Computed properties of Hg3AsCl3 (Pm)

Hg3AsCl3 was built from Zn3AsCl3 (Pm; itself a constructed crystal) by replacing Zn by Hg.

Method
We optimised the atoms and lattice with plane-wave r2SCAN in our DFT code, keeping the symmetry. For comparison we relaxed it with the hybrid HSE06 (our DFT code) and PBEsol (our DFT code).

Computing times, on virtual CPUs of a shared AMD EPYC server
Method | k-points | One run
r2SCAN (our DFT code) | 4×6×3 | 64 s on 1 CPU
PBEsol (our DFT code) | 4×6×3 | 51 s on 1 CPU
revTPSS (VASP) | 4×6×3 | not given
DD-RSH-CAM (VASP) | 2×3×2 | not given
HSE06 (our DFT code) | 4×6×3 | 91 s on 2 CPUs
One run is the wall time to compute the 7-atom cell from scratch, at fixed geometry with those k-points, plus any analysis of its bands, orbitals and charges, which differs between methods. One run of DD-RSH-CAM (VASP) leaves out the run for its permittivity.

An atom moved by 0.8 Å as the cell relaxed, so its bonds may not be those that it was built with. The cell's proportions changed by 24% as it relaxed. A machine-learned potential finds that this structure, once disturbed, distorts and gains at least 38 meV per atom. Spin-orbit coupling is left out of the properties listed below, though the crystal holds Hg.

Structure
The crystal is monoclinic (Pm). Its primitive cell in extended XYZ format, in Å:
7
Lattice="6.9426 0 -0.7117 0 4.5982 0 -0.8624 0 6.6375" pbc="T T T"
Cl 6.068 0 2.113
Cl 4.803 2.299 5.796
Cl 2.528 2.299 2.213
Hg 0.318 0 0.577
Hg 3.999 0 0.806
Hg 1.808 2.299 4.663
As 1.407 0 5.677

Properties
Property | r2SCAN | HSE06 | PBEsol
Band gap (eV) | 0.77 | 1.18 | 0.36
Formation energy (eV/atom) | −0.541 | −0.519 | −0.438
Volume per atom (Å³) | 29.87 | 31.53 | 29.15
Harmonic-mean electron mass (m_e) | 0.130 | 0.157 | 0.085
Harmonic-mean hole mass (m_e) | 0.15 | 0.19 | 0.10
Highest TO phonon at Γ (cm⁻¹) | n/a | n/a | 265

In r2SCAN the gap is direct. The hybrid DD-RSH-CAM in the program VASP disagrees on the band gap, giving 1.73 eV.

Stability
At 0 K, r2SCAN finds it unstable against strain.